Relaxed structures from a DFT study of these cases:
- an O vacancy with added F near the interface of La-doped HfO2/SiO2 on Si(001)
- an O vacancy near the interface of La-doped HfO2/SiO2 on Si(001)

They can include metastable forms and reference structures, such as a clean host or a free molecule. Learned potentials proposed many of the starting structures, and made any amorphous part.

A periodic cell (H4Hf29La4O127Si122, charge +1, net moment 1 μB), relaxed in r2SCAN:
286
Lattice="10.8885 0 0 0 10.8885 0 -0.2157 0.2866 38.3443" pbc="T T T"
Si 7.356 1.447 0.175
Si 6.428 6.519 0.33
Si 3.562 9.424 0.322
Si 9.258 3.904 0.508
Si 4.305 4.272 0.544
Si 1.676 6.954 0.507
Si 9.976 9.987 0.498
Si 0.721 0.897 0.634
Si 5.546 2.56 1.526
Si 5.34 8.259 1.522
Si 8.015 5.444 1.726
Si -0.001 8.148 1.661
Si 8.272 0.023 1.799
Si 10.781 2.717 1.836
Si 2.519 10.861 1.816
Si 2.803 5.46 1.89
Si 4.06 1.349 2.964
Si 9.459 6.811 2.999
Si 6.755 9.525 2.962
Si 6.743 3.988 3.063
Si 1.339 4.077 3.099
Si 4.117 6.919 3.124
Si 1.269 9.459 3.189
Si 9.467 1.411 3.256
Si 2.721 2.699 4.402
Si 5.425 5.435 4.408
Si 10.825 5.455 4.395
Si 8.106 8.166 4.369
Si 5.394 10.873 4.358
Si 8.077 2.744 4.534
Si 2.689 8.159 4.507
Si 10.835 10.873 4.514
Si 1.36 1.347 5.805
Si 6.712 1.332 5.802
Si 4.037 4.092 5.767
Si 9.493 4.109 5.806
Si 1.302 6.779 5.8
Si 6.798 6.783 5.772
Si 4.065 9.542 5.795
Si 9.444 9.504 5.793
Si -0.032 2.724 7.133
Si 5.375 2.724 7.142
Si 2.669 5.418 7.143
Si 5.417 8.149 7.124
Si 10.834 8.161 7.14
Si 8.099 10.865 7.142
Si 8.146 5.453 7.169
Si 2.711 10.88 7.17
Si 9.475 1.349 8.479
Si 4.037 1.371 8.526
Si 1.321 4.066 8.51
Si 6.763 4.071 8.496
Si 4.044 6.789 8.486
Si 9.501 6.811 8.519
Si 1.33 9.507 8.504
Si 6.76 9.51 8.506
Si -0.017 10.908 9.833
Si 2.659 2.705 9.875
Si 8.093 2.682 9.853
Si -0.019 5.448 9.854
Si 5.404 5.433 9.853
Si 2.686 8.128 9.867
Si 8.124 8.156 9.855
Si 5.421 10.9 9.853
Si 9.492 4.054 11.139
Si 4.039 4.055 11.202
Si 6.77 6.792 11.216
Si 4.062 9.533 11.175
Si 9.499 9.547 11.151
Si 1.316 1.359 11.261
Si 6.728 1.356 11.285
Si 1.349 6.756 11.263
Si 8.133 5.359 12.5
Si -0.039 8.201 12.502
Si 5.417 8.197 12.54
Si 10.812 2.761 12.57
Si 2.71 5.339 12.627
Si 2.733 10.873 12.566
Si 8.172 10.876 12.552
Si 5.297 2.711 12.653
Si 9.514 6.757 13.77
Si 9.475 1.388 13.929
Si 6.743 4.076 13.92
Si 4.084 6.798 13.873
Si 1.334 9.541 13.878
Si 6.819 9.533 13.914
Si 3.928 1.343 14.111
Si 1.329 3.968 14.053
Si 0.327 0.369 15.097
Si 0.264 5.754 15.115
Si 7.966 7.856 15.107
Si 2.507 7.953 15.144
Si 5.68 0.222 15.232
Si 7.856 2.492 15.244
Si 5.672 5.718 15.211
Si 1.978 2.078 15.426
O 1.377 6.859 15.615
O 6.758 1.36 15.735
O 6.81 6.836 15.681
H 5.043 5.16 16.435
O 8.877 8.338 16.4
O 10.477 5.287 16.532
O 3.196 8.507 16.538
H -0.088 10.813 16.451
O 8.458 3.207 16.593
O 5.149 10.35 16.588
O 1.94 2.242 17.114
Si 3.89 9.711 17.338
O 2.814 10.812 17.74
O 7.277 5.135 18.039
Si 8.98 8.178 17.981
Si 8.223 3.807 18.061
Si 10.564 5.487 18.104
Si 1.956 1.151 18.338
O 9.977 6.97 18.534
O 7.541 7.781 18.6
O 9.544 9.539 18.599
O 9.636 4.31 18.734
O 1.17 5.443 18.707
O 0.507 0.539 18.784
O 4.459 9.127 18.766
O 7.549 2.652 18.948
Si 6.939 6.334 19.078
O 5.322 6.56 19.084
Si 4.395 7.747 19.642
Si 10.362 10.498 19.608
O 2.604 1.719 19.712
O 5.565 1.053 19.781
O 2.877 7.215 19.787
Si 2.066 5.826 19.98
Si 6.527 2.285 20.13
O 3.176 4.677 20.205
O 5.686 3.684 20.418
O 9.369 0.526 20.457
O 7.568 6.052 20.533
O 0.205 9.423 20.66
O 2.736 9.916 20.851
Hf 4.646 10.557 20.868
O 5.05 8.4 20.993
Si 4.39 4.303 21.199
O 1.03 5.984 21.271
La 9.599 7.23 21.368
O 7.377 2.08 21.509
O 8.277 9.119 21.577
Hf 2.294 1.947 21.662
Si 1.413 9.801 21.742
O 1.155 3.506 21.78
O 4.995 5.609 21.947
Hf 8.258 0.255 22.051
O 6.205 10.475 22.134
O 1.045 0.436 22.294
O 3.875 3.221 22.274
O 3.904 0.758 22.369
La 7.292 4.511 22.44
Hf 6.543 8.452 22.429
Si 1.165 4.904 22.581
O 1.439 8.77 22.968
O 7.577 6.837 23.085
O 2.48 5.463 23.354
O 9.504 0.679 23.496
O 10.75 4.758 23.53
O 9.965 7.738 23.585
Hf 4.321 6.22 23.823
O 5.019 8.089 23.877
O 2.134 2.084 23.995
Hf 4.148 1.705 24.145
O 5.982 2.449 24.183
O 7.363 9.29 24.182
Hf 0.358 1.159 24.364
O 5.899 5.101 24.371
Hf 8.403 7.558 24.826
Hf 0.524 8.467 24.783
O 1.08 10.434 25.215
O 4.263 10.841 25.163
O 0.599 6.465 25.425
Hf 10.611 4.632 25.542
Hf 5.864 9.53 25.534
O 10.384 2.524 25.635
O 8.806 5.677 25.602
Hf 6.009 3.684 25.78
O 3.943 6.157 25.792
O 9.678 8.779 25.961
O 4.263 2.74 26.193
O 2.04 8.286 26.188
O 6.83 7.756 26.255
O 7.729 3.113 26.494
Hf 2.795 10.117 26.623
Hf 2.146 6.288 26.737
O 1.412 4.393 26.759
O 4.474 8.771 26.81
O 6.976 10.499 26.963
O 1.88 1.038 27.196
O 6.261 5.205 27.243
Hf 5.209 6.956 27.328
Hf 9.252 2.281 27.501
O 9.813 0.347 27.586
O 9.867 4.383 27.62
Hf 8.218 5.59 27.634
Hf 8.892 9.336 27.83
Hf 3.411 2.099 27.94
O 4.263 11.062 27.964
O 8.799 7.343 28.158
O 3.614 6.078 28.282
O 0.929 6.421 28.394
O 1.894 9.675 28.495
Hf 6.258 0.411 28.718
O -0.016 2.419 28.795
Hf 0.814 4.325 28.877
Hf 0.56 0.435 28.962
O 7.727 1.941 28.992
O 2.599 3.492 29.115
O 5.179 2.217 29.191
O 10.405 9.396 29.234
O 5.711 7.311 29.256
O 7.633 9.843 29.411
O 7.987 4.895 29.549
O 2.448 1.027 29.742
Hf 1.07 7.971 29.688
O 3.127 8.038 30.033
Hf 3.291 10.083 30.11
Hf 4.07 6.203 30.231
O 5.296 10.228 30.195
Hf 6.76 3.391 30.253
O 5.137 4.511 30.564
O -0.131 4.678 30.732
O 2.123 5.562 30.687
Hf 6.475 8.595 30.691
O 10.617 7.288 30.943
O 8.102 7.58 30.898
O -0.062 0.666 30.981
Hf 9.085 5.892 31.114
O 1.389 9.372 31.238
La 3.636 2.412 31.274
O 6.143 2.051 31.73
O 1.184 2.944 31.795
Si 1.327 4.67 31.849
O 5.126 7.389 31.771
La 9.714 9.263 31.757
O 7.894 4.224 31.962
O 3.384 10.838 31.982
Si 0.064 1.787 32.141
O 9.424 2.245 32.348
O 7.222 9.576 32.49
O 2.959 4.375 32.609
O 9.23 6.475 33.063
Hf 2.238 9.64 33.125
Si 8.533 3.316 33.166
O 0.694 5.332 33.169
Si 4.615 7.422 33.335
O 3.065 7.862 33.309
Si 6.046 1.979 33.361
O 0.555 1.231 33.605
O 4.827 3.054 33.663
O 5.77 0.465 33.845
O 4.817 5.875 33.83
O 0.202 9.675 33.825
Si 3.982 4.476 33.867
Si 6.458 9.853 33.911
O 7.396 2.554 34.017
Si 10.193 5.579 33.975
O 5.446 8.582 34.106
O 9.462 4.134 34.175
O 3.041 10.551 34.673
Si 0.002 11.039 34.737
O 9.389 0.532 35.205
O 7.387 9.854 35.24
O 3.262 4.433 35.274
O 10.542 6.154 35.418
Si 2.585 0.352 36.039
O 2.744 1.967 35.975
O 0.955 10.968 36.039
Si 8.252 10.799 36.242
Si 2.503 3.512 36.36
O 0.954 3.993 36.351
Si 0.125 5.343 36.739
O 7.254 0.942 37.033
O 9.1 9.952 37.336
O 3.424 10.609 37.276
H 6.856 7.312 37.433
O 1.03 6.386 37.539
O 9.707 4.933 37.565
H 0.901 1.723 37.668
O 3.161 3.816 37.778
O 8.045 3.056 38.219
O 5.096 5.668 38.2
O 2.431 8.416 38.252

A periodic cell (H4Hf29La4O127Si122), relaxed in r2SCAN:
286
Lattice="10.8885 0 0 0 10.8885 0 -0.2157 0.2866 38.3443" pbc="T T T"
Si 7.342 1.446 0.198
Si 6.425 6.513 0.358
Si 3.552 9.416 0.36
Si 9.253 3.893 0.527
Si 1.665 6.953 0.525
Si 9.968 9.988 0.514
Si 4.303 4.27 0.565
Si 0.72 0.887 0.665
Si 5.537 2.555 1.547
Si 5.334 8.25 1.546
Si 8.013 5.433 1.746
Si 10.875 8.145 1.676
Si 8.262 0.018 1.813
Si 10.774 2.709 1.856
Si 2.793 5.454 1.902
Si 2.511 10.847 1.853
Si 4.057 1.338 2.989
Si 9.455 6.803 3.019
Si 6.75 9.518 2.983
Si 6.739 3.978 3.084
Si 1.334 4.069 3.119
Si 4.11 6.907 3.145
Si 1.256 9.443 3.215
Si 9.46 1.401 3.275
Si 2.716 2.69 4.419
Si 5.419 5.424 4.422
Si 10.822 5.446 4.411
Si 8.101 8.157 4.385
Si 5.39 10.864 4.377
Si 2.683 8.145 4.524
Si 10.826 10.862 4.529
Si 8.071 2.734 4.55
Si 1.354 1.335 5.821
Si 6.708 1.323 5.821
Si 4.034 4.08 5.784
Si 9.488 4.1 5.82
Si 1.297 6.766 5.819
Si 6.792 6.773 5.787
Si 4.059 9.531 5.81
Si 9.438 9.493 5.812
Si -0.037 2.714 7.143
Si 5.411 8.137 7.134
Si 5.371 2.713 7.155
Si 2.665 5.406 7.155
Si 8.141 5.444 7.179
Si 10.831 8.15 7.152
Si 2.707 10.87 7.18
Si 8.094 10.855 7.155
Si 9.471 1.339 8.49
Si 4.034 1.358 8.538
Si 1.318 4.053 8.522
Si 6.761 4.06 8.507
Si 4.039 6.777 8.496
Si 9.497 6.799 8.53
Si 1.328 9.494 8.515
Si 6.755 9.497 8.517
Si -0.016 10.901 9.834
Si 2.655 2.692 9.879
Si 8.09 2.67 9.859
Si -0.021 5.436 9.858
Si 5.404 5.425 9.856
Si 2.682 8.113 9.871
Si 8.118 8.144 9.856
Si 5.418 10.887 9.858
Si 9.489 4.045 11.145
Si 9.497 9.536 11.146
Si 4.038 4.044 11.202
Si 6.769 6.781 11.221
Si 4.06 9.515 11.178
Si 1.315 1.349 11.266
Si 6.726 1.343 11.291
Si 1.345 6.741 11.271
Si 8.13 5.351 12.497
Si -0.044 8.192 12.492
Si 5.417 8.182 12.537
Si 8.173 10.862 12.543
Si 5.296 2.698 12.646
Si 10.816 2.75 12.564
Si 2.71 5.327 12.623
Si 2.732 10.861 12.555
Si 9.509 6.754 13.768
Si 9.475 1.376 13.916
Si 6.743 4.063 13.917
Si 4.081 6.786 13.875
Si 1.336 9.527 13.866
Si 6.824 9.516 13.907
Si 1.336 3.949 14.048
Si 3.925 1.329 14.097
Si 0.331 0.357 15.078
Si 0.269 5.746 15.085
Si 7.953 7.836 15.109
Si 2.499 7.942 15.134
Si 5.684 0.211 15.207
Si 7.855 2.47 15.225
Si 5.669 5.702 15.204
Si 1.986 2.053 15.405
O 1.372 6.849 15.626
O 6.756 1.347 15.737
O 6.8 6.819 15.698
H 5.044 5.142 16.434
O 8.832 8.312 16.436
H -0.087 10.793 16.431
O 10.461 5.275 16.5
O 3.168 8.513 16.54
O 8.471 3.168 16.586
O 5.154 10.332 16.567
O 1.967 2.198 17.11
Si 3.916 9.683 17.334
O 2.888 10.789 17.848
Si 8.265 3.774 18.048
Si 9.001 8.138 18.001
O 7.327 5.111 18.052
Si 10.592 5.459 18.066
Si 1.979 1.133 18.342
O 10.024 6.941 18.533
O 1.214 5.421 18.637
O 9.562 9.5 18.625
O 9.688 4.269 18.711
O 7.611 7.725 18.73
O 4.537 9.06 18.732
O 0.532 0.502 18.784
O 7.57 2.645 18.957
Si 7.026 6.254 19.155
O 5.41 6.496 19.201
Si 4.456 7.714 19.644
Si 10.378 10.482 19.606
O 2.577 1.736 19.731
O 5.577 1.056 19.776
O 2.93 7.185 19.75
Si 2.079 5.82 19.92
Si 6.539 2.286 20.127
O 3.158 4.65 20.188
O 5.679 3.668 20.445
O 9.387 0.518 20.453
O 7.714 5.896 20.577
O 0.204 9.406 20.683
O 2.741 9.886 20.834
Hf 4.637 10.567 20.855
O 5.051 8.4 21.008
Si 4.368 4.299 21.186
O 1.013 6 21.189
La 9.625 7.313 21.372
O 7.391 2.084 21.51
O 8.272 9.123 21.563
Hf 2.262 1.976 21.67
Si 1.435 9.794 21.745
O 1.086 3.521 21.816
O 4.974 5.598 21.949
Hf 8.263 0.263 22.039
O 6.207 10.485 22.119
O 1.054 0.426 22.289
O 3.892 0.781 22.336
O 3.837 3.247 22.28
La 7.199 4.449 22.549
Si 1.097 4.961 22.535
Hf 6.524 8.474 22.452
O 1.472 8.762 22.973
O 7.618 6.851 23.055
O 2.408 5.492 23.329
O 10.612 4.944 23.41
O 9.502 0.674 23.49
O 9.952 7.85 23.567
Hf 4.255 6.259 23.8
O 5.017 8.101 23.87
O 2.128 2.091 23.988
Hf 4.149 1.738 24.126
O 5.972 2.543 24.07
O 7.357 9.317 24.181
Hf 0.351 1.176 24.356
O 5.84 5.18 24.372
Hf 8.402 7.596 24.823
Hf 0.533 8.503 24.785
O 4.288 10.854 25.106
O 1.109 10.458 25.203
O 0.597 6.492 25.384
Hf 10.575 4.669 25.492
O 10.382 2.562 25.594
O 8.796 5.718 25.6
Hf 5.876 9.576 25.557
Hf 6.044 3.718 25.742
O 3.903 6.206 25.768
O 9.68 8.799 25.968
O 4.285 2.755 26.132
O 2.017 8.315 26.224
O 6.839 7.785 26.253
O 7.724 3.095 26.489
Hf 2.814 10.147 26.614
O 1.382 4.419 26.726
Hf 2.121 6.307 26.727
O 4.477 8.79 26.797
O 7.026 10.512 26.967
O 1.89 1.063 27.198
O 6.28 5.239 27.203
Hf 5.199 6.966 27.302
Hf 9.26 2.309 27.482
O 9.831 0.371 27.578
O 9.864 4.414 27.591
Hf 8.228 5.634 27.639
O 4.344 0.249 27.821
Hf 8.887 9.375 27.826
Hf 3.448 2.124 27.891
O 8.808 7.383 28.176
O 3.615 6.068 28.255
O 0.916 6.437 28.39
O 1.915 9.709 28.51
Hf 6.25 0.435 28.711
O -0.01 2.445 28.788
Hf 0.579 0.467 28.942
Hf 0.822 4.342 28.867
O 7.738 1.951 28.992
O 2.602 3.493 29.073
O 5.188 2.239 29.181
O 5.701 7.321 29.235
O 10.412 9.436 29.235
O 7.62 9.859 29.419
O 7.985 4.92 29.543
O 2.508 1.024 29.723
Hf 1.046 7.995 29.665
O 3.095 8.017 30.012
Hf 6.772 3.4 30.239
Hf 4.063 6.207 30.207
Hf 3.237 10.067 30.203
O 5.245 10.228 30.156
O 5.143 4.523 30.551
O -0.138 4.683 30.727
O 2.122 5.518 30.65
Hf 6.463 8.61 30.674
O 10.602 7.305 30.928
O 8.081 7.584 30.914
O -0.017 0.669 30.972
Hf 9.083 5.9 31.116
La 3.645 2.441 31.246
O 1.399 9.352 31.267
O 6.139 2.056 31.714
O 1.186 2.949 31.796
Si 1.325 4.67 31.841
O 5.1 7.411 31.754
La 9.702 9.277 31.755
O 7.907 4.213 31.946
O 3.35 10.858 32.041
Si 0.076 1.783 32.142
O 9.425 2.217 32.33
O 7.211 9.598 32.474
O 2.96 4.392 32.6
Si 8.543 3.299 33.147
O 9.229 6.463 33.066
O 0.701 5.351 33.156
Hf 2.215 9.643 33.184
Si 6.041 1.987 33.347
Si 4.609 7.432 33.328
O 3.057 7.869 33.323
O 0.554 1.229 33.61
O 4.83 3.068 33.646
O 5.759 0.475 33.834
O 4.816 5.885 33.818
O 0.173 9.684 33.842
Si 3.98 4.485 33.862
Si 6.455 9.867 33.905
O 7.397 2.553 33.999
Si 10.2 5.569 33.974
O 9.489 4.11 34.146
O 5.448 8.591 34.091
O 3.04 10.526 34.724
Si -0.016 11.055 34.756
O 9.374 0.557 35.216
O 7.386 9.871 35.23
O 3.262 4.431 35.268
O 10.535 6.134 35.421
O 2.744 1.968 35.973
O 0.943 10.981 36.048
Si 2.576 0.355 36.077
Si 8.24 10.81 36.258
Si 2.509 3.514 36.368
O 0.96 3.994 36.354
Si 0.122 5.336 36.756
O 7.233 0.943 37.043
O 9.096 9.96 37.338
O 3.407 10.62 37.317
O 1.018 6.392 37.544
H 6.852 7.308 37.46
O 9.706 4.914 37.573
H 0.924 1.713 37.704
O 3.175 3.817 37.776
O 8.04 3.048 38.228
O 5.095 5.663 38.216
O 2.422 8.414 38.263

A periodic cell (H4Hf29La4O127Si122, charge +2), relaxed in HSE06:
286
Lattice="10.8885 0 0 0 10.8885 0 -0.2157 0.2866 38.3443" pbc="T T T"
Si 7.348 1.447 0.202
Si 6.429 6.519 0.35
Si 3.554 9.415 0.356
Si 9.254 3.893 0.521
Si 1.668 6.957 0.527
Si 9.967 9.983 0.526
Si 4.315 4.273 0.564
Si 0.716 0.884 0.67
Si 5.547 2.557 1.546
Si 5.334 8.251 1.543
Si 8.017 5.439 1.738
Si -0.004 8.147 1.684
Si 8.264 0.019 1.819
Si 2.515 10.852 1.848
Si 10.773 2.708 1.856
Si 2.799 5.454 1.9
Si 4.061 1.343 2.98
Si 9.458 6.804 3.013
Si 6.75 9.518 2.976
Si 6.746 3.983 3.075
Si 1.337 4.069 3.109
Si 4.112 6.911 3.137
Si 1.263 9.45 3.211
Si 9.462 1.403 3.272
Si 2.719 2.692 4.41
Si 5.423 5.427 4.414
Si 10.825 5.447 4.402
Si 8.103 8.159 4.376
Si 5.392 10.866 4.368
Si 8.074 2.737 4.546
Si 2.686 8.149 4.519
Si 10.831 10.867 4.527
Si 1.36 1.34 5.81
Si 6.71 1.323 5.808
Si 4.037 4.084 5.77
Si 9.493 4.101 5.809
Si 1.3 6.768 5.807
Si 6.796 6.775 5.775
Si 4.063 9.534 5.799
Si 9.441 9.496 5.799
Si -0.033 2.716 7.134
Si 5.373 2.716 7.143
Si 2.669 5.408 7.143
Si 5.415 8.14 7.124
Si 10.832 8.153 7.14
Si 8.098 10.858 7.144
Si 8.145 5.444 7.168
Si 2.711 10.872 7.17
Si 9.475 1.341 8.475
Si 4.037 1.361 8.522
Si 1.321 4.057 8.507
Si 6.764 4.062 8.491
Si 4.044 6.779 8.482
Si 9.5 6.802 8.515
Si 1.33 9.497 8.499
Si 6.759 9.5 8.501
Si 8.095 2.674 9.849
Si -0.02 5.439 9.846
Si 5.405 5.424 9.845
Si 8.122 8.146 9.848
Si -0.017 10.899 9.824
Si 5.422 10.89 9.844
Si 2.659 2.696 9.868
Si 2.685 8.118 9.86
Si 9.494 4.048 11.13
Si 9.499 9.537 11.136
Si 1.316 1.349 11.248
Si 4.041 4.046 11.188
Si 6.771 6.781 11.206
Si 4.064 9.52 11.16
Si 6.729 1.344 11.274
Si 1.346 6.745 11.253
Si 8.136 5.352 12.492
Si -0.044 8.192 12.487
Si 5.418 8.186 12.526
Si 2.736 10.86 12.544
Si 8.176 10.863 12.537
Si 5.3 2.701 12.635
Si 10.814 2.752 12.556
Si 2.714 5.33 12.61
Si 9.513 6.755 13.764
Si 9.477 1.378 13.908
Si 6.744 4.064 13.903
Si 4.083 6.788 13.858
Si 1.335 9.532 13.85
Si 6.822 9.518 13.896
Si 1.338 3.956 14.029
Si 3.938 1.327 14.081
Si 0.337 0.365 15.064
Si 0.274 5.745 15.083
Si 7.951 7.838 15.104
Si 2.505 7.949 15.12
Si 5.685 0.208 15.207
Si 7.854 2.474 15.222
Si 5.664 5.699 15.19
Si 1.998 2.06 15.39
O 1.381 6.851 15.588
O 6.758 1.346 15.713
O 6.795 6.818 15.663
H 5.045 5.143 16.422
O 8.815 8.31 16.435
H -0.067 10.811 16.422
O 10.489 5.277 16.501
O 3.174 8.518 16.52
O 8.459 3.182 16.578
O 5.153 10.332 16.562
O 1.984 2.197 17.085
Si 3.914 9.682 17.325
O 2.883 10.789 17.822
Si 8.266 3.788 18.04
Si 9.004 8.142 17.997
O 7.332 5.125 18.054
Si 10.598 5.468 18.067
Si 1.986 1.137 18.321
O 10.024 6.947 18.522
O 9.575 9.505 18.603
O 9.689 4.277 18.698
O 1.211 5.441 18.654
O 7.627 7.732 18.749
O 4.522 9.061 18.727
O 0.533 0.518 18.756
O 7.569 2.662 18.948
Si 7.037 6.263 19.16
O 5.423 6.51 19.215
Si 4.46 7.721 19.648
Si 10.382 10.499 19.577
O 2.586 1.732 19.709
O 5.588 1.075 19.788
O 2.94 7.186 19.776
Si 2.076 5.83 19.937
Si 6.548 2.304 20.122
O 3.159 4.66 20.188
O 9.382 0.527 20.418
O 5.693 3.689 20.45
O 7.727 5.891 20.581
O 0.207 9.434 20.663
Hf 4.646 10.572 20.846
O 2.746 9.905 20.855
O 5.066 8.422 20.998
Si 4.362 4.298 21.179
O 1.01 5.995 21.209
La 9.639 7.363 21.378
O 7.401 2.13 21.508
Hf 2.276 1.969 21.649
O 8.287 9.14 21.589
Si 1.425 9.811 21.741
O 1.11 3.513 21.81
Hf 8.276 0.29 22.014
O 4.988 5.575 21.963
O 6.225 10.5 22.105
O 1.052 0.443 22.286
O 3.906 0.783 22.335
O 3.845 3.235 22.26
La 7.152 4.496 22.495
Si 1.117 4.943 22.544
Hf 6.526 8.495 22.465
O 7.615 6.849 23.032
O 1.419 8.778 22.962
O 2.431 5.489 23.322
O 10.656 4.877 23.446
O 9.508 0.697 23.466
O 9.947 7.792 23.577
Hf 4.271 6.234 23.825
O 5.003 8.071 23.843
O 2.144 2.077 23.982
Hf 4.147 1.714 24.123
O 5.955 2.559 24.11
O 7.329 9.298 24.198
Hf 0.358 1.17 24.347
O 5.891 5.156 24.373
Hf 8.39 7.575 24.832
Hf 0.513 8.494 24.792
O 4.278 10.846 25.125
O 1.078 10.452 25.212
O 0.592 6.488 25.406
Hf 10.592 4.662 25.514
O 10.385 2.563 25.581
O 8.789 5.698 25.596
Hf 5.869 9.563 25.589
Hf 6 3.71 25.782
O 3.915 6.165 25.782
O 9.656 8.79 25.955
O 4.278 2.741 26.169
O 6.811 7.762 26.245
O 2.013 8.309 26.206
O 7.709 3.074 26.434
Hf 2.797 10.135 26.636
O 1.379 4.429 26.741
Hf 2.122 6.309 26.748
O 4.462 8.771 26.802
O 7.009 10.5 26.981
O 1.89 1.044 27.201
O 6.271 5.218 27.229
Hf 5.195 6.959 27.332
Hf 9.232 2.296 27.489
O 9.82 0.371 27.578
O 9.847 4.394 27.582
Hf 8.222 5.627 27.648
O 4.332 0.223 27.844
Hf 8.884 9.375 27.844
Hf 3.43 2.101 27.935
O 8.796 7.381 28.146
O 3.608 6.078 28.27
O 0.917 6.43 28.403
O 1.906 9.701 28.52
Hf 6.232 0.423 28.731
O -0.032 2.436 28.779
Hf 0.81 4.333 28.883
Hf 0.566 0.466 28.965
O 7.714 1.968 28.966
O 2.584 3.485 29.088
O 5.172 2.222 29.202
O 10.404 9.436 29.243
O 5.696 7.315 29.253
O 7.61 9.855 29.419
O 7.99 4.914 29.544
O 2.496 1.018 29.729
Hf 1.04 7.994 29.685
O 3.086 8.014 30.025
Hf 4.056 6.209 30.231
Hf 3.232 10.062 30.213
O 5.244 10.211 30.173
Hf 6.757 3.407 30.259
O 5.133 4.517 30.554
O -0.136 4.682 30.731
O 2.126 5.507 30.674
Hf 6.47 8.604 30.701
O 10.6 7.303 30.94
O 8.091 7.582 30.913
O -0.039 0.67 30.987
Hf 9.085 5.897 31.135
La 3.631 2.434 31.276
O 1.396 9.354 31.273
O 6.131 2.061 31.72
O 1.178 2.94 31.8
O 5.099 7.404 31.766
La 9.712 9.251 31.799
Si 1.321 4.659 31.856
O 7.898 4.219 31.952
O 3.338 10.867 32.039
Si 0.062 1.784 32.155
O 9.422 2.241 32.342
O 7.233 9.582 32.491
O 2.947 4.368 32.623
O 9.235 6.48 33.074
Si 8.531 3.312 33.16
O 0.682 5.336 33.16
Hf 2.221 9.651 33.2
Si 4.613 7.428 33.343
O 3.071 7.884 33.337
Si 6.04 1.981 33.352
O 0.537 1.227 33.619
O 4.821 3.054 33.643
O 5.777 0.465 33.825
O 4.806 5.876 33.815
Si 3.978 4.474 33.874
O 0.179 9.685 33.85
Si 6.469 9.858 33.918
O 7.387 2.56 34.003
Si 10.192 5.576 33.987
O 5.465 8.58 34.095
O 9.459 4.133 34.162
O 3.04 10.546 34.726
Si -0.017 11.052 34.768
O 9.375 0.54 35.233
O 7.386 9.867 35.248
O 3.281 4.421 35.285
O 10.541 6.139 35.428
O 2.741 1.97 35.999
Si 2.575 0.359 36.085
O 0.946 10.981 36.054
Si 8.241 10.802 36.274
Si 2.516 3.516 36.383
O 0.974 4.008 36.368
Si 0.125 5.341 36.761
O 7.238 0.937 37.059
O 3.406 10.615 37.318
O 9.092 9.957 37.359
H 6.852 7.317 37.453
O 9.712 4.908 37.574
O 1.003 6.403 37.557
H 0.902 1.705 37.702
O 3.183 3.817 37.79
O 8.036 3.051 38.237
O 5.104 5.666 38.224
O 2.428 8.412 38.273
